Relaxed point defects in GeLu7Nb7WO32 (P1)

Each is one defect in a periodic cell, named by the atoms that it adds and removes. Nearby atoms may have rearranged, and its site needn't be the most stable one. Unless it was free, the lattice is the bulk crystal's, which may come from another functional.

One Nb vacancy (Ge2Lu14Nb13O64W2, net moment 1 μB), relaxed in r2SCAN:
95
Lattice="-6.6962 0.0226 7.5201 -0.6297 -0.0275 -15.0376 -0.6349 -10.9136 -15.021" pbc="T T T"
O -2.189 -10.767 -26.84
Nb -1.973 -9.777 -25.262
O -1.801 -10.781 -23.666
O -1.457 -7.775 -23.263
O -5.479 -10.488 -23.091
O -3.388 -8.855 -21.67
Nb -5.39 -9.615 -21.414
Ge -1.862 -9.178 -20.779
O -1.79 -10.605 -19.797
O -4.856 -10.395 -19.779
O -5.103 -7.779 -19.725
O -1.985 -7.707 -19.713
O -1.464 -5.017 -19.649
Nb -3.635 -6.656 -19.49
O -7.222 -8.655 -18.189
O -3.383 -5.627 -17.899
Lu -5.181 -9.484 -17.73
O -3.449 -8.11 -17.697
Lu -1.675 -3.91 -17.69
O -5.359 -7.654 -16.242
O -1.948 -2.023 -16.089
O -5.019 -4.946 -16.003
Lu -3.4 -6.669 -15.871
Nb -6.826 -6.526 -15.872
O -5.23 -10.424 -15.709
O -1.972 -4.852 -15.684
O -1.399 -7.568 -15.424
O -1.585 -10.452 -15.244
O -3.525 -8.7 -14.387
Ge -1.65 -8.951 -14.265
O -6.609 -5.838 -14.06
Nb -1.514 -4.232 -13.974
Nb -5.105 -9.78 -13.859
Lu -5.024 -4.012 -13.874
O -3.494 -5.793 -13.793
O -6.794 -8.752 -13.577
O -2.978 -3.142 -13.569
O -1.833 -7.878 -12.648
O -1.358 -5.185 -12.284
O -5.295 -2.319 -12.224
O -4.861 -10.447 -12.076
Nb -3.233 -6.648 -12.106
O -4.677 -7.785 -11.977
Lu -3.195 -1.454 -12.032
Lu -6.66 -6.731 -11.863
O -5.028 -5.09 -11.813
O -1.115 -2.437 -11.777
O -3.374 -3.218 -10.505
O -2.852 -5.976 -10.371
Lu -1.337 -4.141 -10.238
Lu -4.91 -9.48 -10.09
Nb -4.932 -4.151 -10.107
O -6.455 -8.013 -9.996
O -3.364 -0.472 -9.961
O -2.838 -8.656 -9.927
O -6.728 -5.551 -9.888
O -6.334 -3.012 -9.716
O -1.624 -2.413 -8.622
O -4.565 -5.146 -8.504
Nb -6.361 -6.784 -8.45
Lu -2.828 -6.926 -8.286
W -2.978 -1.276 -8.344
O -1.304 -5.121 -8.16
Lu -6.562 -1.188 -8.186
O -4.805 -7.808 -8
O -4.413 -2.345 -8.039
O -6.747 -3.097 -6.771
O -6.382 -5.803 -6.68
O -2.825 -0.613 -6.703
Nb -1.132 -4.309 -6.38
Lu -4.703 -4.092 -6.444
O -6.486 -8.745 -6.187
O -2.891 -5.899 -6.226
O -2.604 -3.248 -6.056
O -6.164 -0.397 -6.141
O -4.861 -2.393 -4.819
Lu -6.498 -6.848 -4.66
Lu -2.793 -1.32 -4.566
Nb -6.34 -1.29 -4.496
O -4.692 -5.12 -4.448
O -0.791 -2.181 -4.131
O -3.084 -3.034 -3.008
O -5.96 -0.393 -2.878
Nb -4.532 -4.148 -2.74
O -6.391 -5.752 -2.623
O -2.933 -0.237 -2.442
O -6.012 -3.085 -2.344
Lu -6.178 -1.335 -0.779
W -2.712 -0.894 -0.753
O -4.016 -2.138 -0.584
O -6.423 -3.123 0.73
O -2.98 -0.393 1.039
O -5.838 -0.439 1.231
Nb -6.041 -1.014 3.096
O -5.783 -0.26 4.823
